Relaxed structures: Fm-3m Al(111) on P63/mmc Nb2GaC(0001)

9 cells of Al(111) on 7 of Nb2GaC(0001), with [1-10] along [5-4-10]; the film is strained by −2.0% and −2.0% in the plane and +1.7% along its normal. The learned potential PET-MAD placed the film on the substrate, for up to three pairs of terminations. DFT then relaxed up to 6 Å on each side of the interface, with the rest of the substrate held and the rest of the film rigid, and the same atoms of each slab alone.

The interface (Al54C14Ga14Nb28), relaxed in r2SCAN+rVV10:
110
Lattice="-1.5631 8.122 0 -6.2523 -5.4146 0 0 0 38.4" pbc="T T F"
Ga -6.249 -3.614 6.535
Ga -4.686 -0.906 6.535
Ga -1.56 -0.906 6.535
Ga -6.249 1.801 6.535
Ga -3.123 1.801 6.535
Ga -4.686 4.508 6.535
Ga -1.56 4.508 6.535
Nb -6.254 -1.805 8.636
Nb -3.128 -1.805 8.636
Nb -4.691 0.902 8.636
Nb -1.565 0.902 8.636
Nb -6.254 3.61 8.636
Nb -3.128 3.61 8.636
Nb -1.565 6.317 8.636
C -4.692 -2.708 9.861
C -6.256 0 9.861
C -3.129 0 9.861
C -0.003 0 9.861
C -4.692 2.707 9.861
C -1.566 2.707 9.861
C -3.129 5.414 9.861
Nb -6.255 -3.61 11.086
Nb -4.692 -0.903 11.086
Nb -1.566 -0.903 11.086
Nb -6.255 1.805 11.086
Nb -3.129 1.805 11.086
Nb -4.692 4.512 11.086
Nb -1.566 4.512 11.086
Ga -6.252 -1.805 13.248
Ga -3.126 -1.805 13.248
Ga -4.689 0.902 13.248
Ga -1.563 0.902 13.248
Ga -6.252 3.61 13.248
Ga -3.126 3.61 13.248
Ga -1.563 6.317 13.248
Nb -6.245 -3.624 15.416
Nb -4.698 -0.919 15.407
Nb -1.547 -0.913 15.402
Nb -6.248 1.798 15.419
Nb -3.128 1.811 15.407
Nb -4.702 4.498 15.421
Nb -1.561 4.501 15.396
C -6.227 0 16.638
C -3.122 0 16.577
C -7.797 2.697 16.648
C -1.573 2.694 16.634
C -3.132 5.433 16.618
C -4.699 -2.728 16.659
C -4.694 2.725 16.662
Nb -3.157 -1.764 17.83
Nb -4.623 0.929 17.849
Nb -1.565 0.859 17.843
Nb -6.289 -1.812 17.857
Nb -6.27 3.604 17.938
Nb -3.107 3.672 17.855
Nb -1.537 6.278 17.864
Al -3.062 0.007 20.149
Al -1.51 4.513 20.146
Al -4.938 -1.809 20.202
Al -5.87 0.959 20.219
Al -0.84 1.956 20.196
Al -3.683 2.546 20.229
Al -4.017 5.285 20.193
Al -2.097 7.449 20.214
Al -6.154 3.632 20.617
Al -2.012 -1.204 22.524
Al -4.638 -0.325 22.52
Al -2.547 1.505 22.522
Al -4.085 -2.986 22.649
Al -6.72 -2.114 22.589
Al -7.242 0.581 22.587
Al -5.142 2.37 22.647
Al -3.062 4.209 22.561
Al -6.216 -4.816 22.655
Al -5.691 -3.373 24.903
Al -3.607 -1.568 24.903
Al -6.212 -0.666 24.903
Al -1.522 0.237 24.903
Al -4.128 1.139 24.903
Al -6.733 2.042 24.903
Al -2.043 2.944 24.903
Al -4.649 3.846 24.903
Al -2.564 5.651 24.903
Al -5.17 -1.869 27.24
Al -3.086 -0.064 27.24
Al -5.691 0.838 27.24
Al -1.001 1.741 27.24
Al -3.607 2.643 27.24
Al -6.212 3.546 27.24
Al -1.522 4.448 27.24
Al -4.128 5.351 27.24
Al -2.043 7.155 27.24
Al -6.21 -4.88 29.568
Al -4.126 -3.076 29.568
Al -6.731 -2.173 29.568
Al -2.042 -1.271 29.568
Al -4.647 -0.368 29.568
Al -7.252 0.534 29.568
Al -2.563 1.437 29.568
Al -5.168 2.339 29.568
Al -3.084 4.144 29.568
Al -5.693 -3.376 31.921
Al -3.609 -1.571 31.921
Al -6.214 -0.669 31.921
Al -1.525 0.233 31.921
Al -4.13 1.136 31.921
Al -6.735 2.038 31.921
Al -2.046 2.941 31.921
Al -4.651 3.843 31.921
Al -2.567 5.648 31.921

The strained slab of Fm-3m Al(111) alone (Al54), relaxed in r2SCAN+rVV10:
54
Lattice="-1.5631 8.122 0 -6.2523 -5.4146 0 0 0 25.6" pbc="T T F"
Al -5.104 -1.688 6.924
Al -3.02 0.117 6.924
Al -5.625 1.019 6.924
Al -0.936 1.922 6.924
Al -3.541 2.824 6.924
Al -6.146 3.727 6.924
Al -1.457 4.629 6.924
Al -4.062 5.532 6.924
Al -1.978 7.337 6.924
Al -6.164 -4.747 9.303
Al -4.08 -2.942 9.303
Al -6.685 -2.04 9.303
Al -1.996 -1.137 9.303
Al -4.601 -0.235 9.303
Al -7.206 0.668 9.303
Al -2.517 1.57 9.303
Al -5.122 2.473 9.303
Al -3.038 4.277 9.303
Al -5.662 -3.296 11.631
Al -3.578 -1.491 11.631
Al -6.183 -0.589 11.631
Al -1.494 0.314 11.631
Al -4.099 1.216 11.631
Al -6.704 2.119 11.631
Al -2.015 3.021 11.631
Al -4.62 3.924 11.631
Al -2.536 5.728 11.631
Al -5.141 -1.792 13.967
Al -3.057 0.013 13.967
Al -5.662 0.915 13.967
Al -0.973 1.818 13.967
Al -3.578 2.72 13.967
Al -6.183 3.623 13.967
Al -1.494 4.525 13.967
Al -4.099 5.428 13.967
Al -2.015 7.232 13.967
Al -6.181 -4.803 16.296
Al -4.097 -2.999 16.296
Al -6.702 -2.096 16.296
Al -2.013 -1.194 16.296
Al -4.618 -0.291 16.296
Al -7.223 0.611 16.296
Al -2.534 1.514 16.296
Al -5.139 2.416 16.296
Al -3.055 4.221 16.296
Al -5.665 -3.299 18.649
Al -3.581 -1.494 18.649
Al -6.186 -0.592 18.649
Al -1.497 0.31 18.649
Al -4.102 1.213 18.649
Al -6.707 2.115 18.649
Al -2.018 3.018 18.649
Al -4.623 3.92 18.649
Al -2.539 5.725 18.649
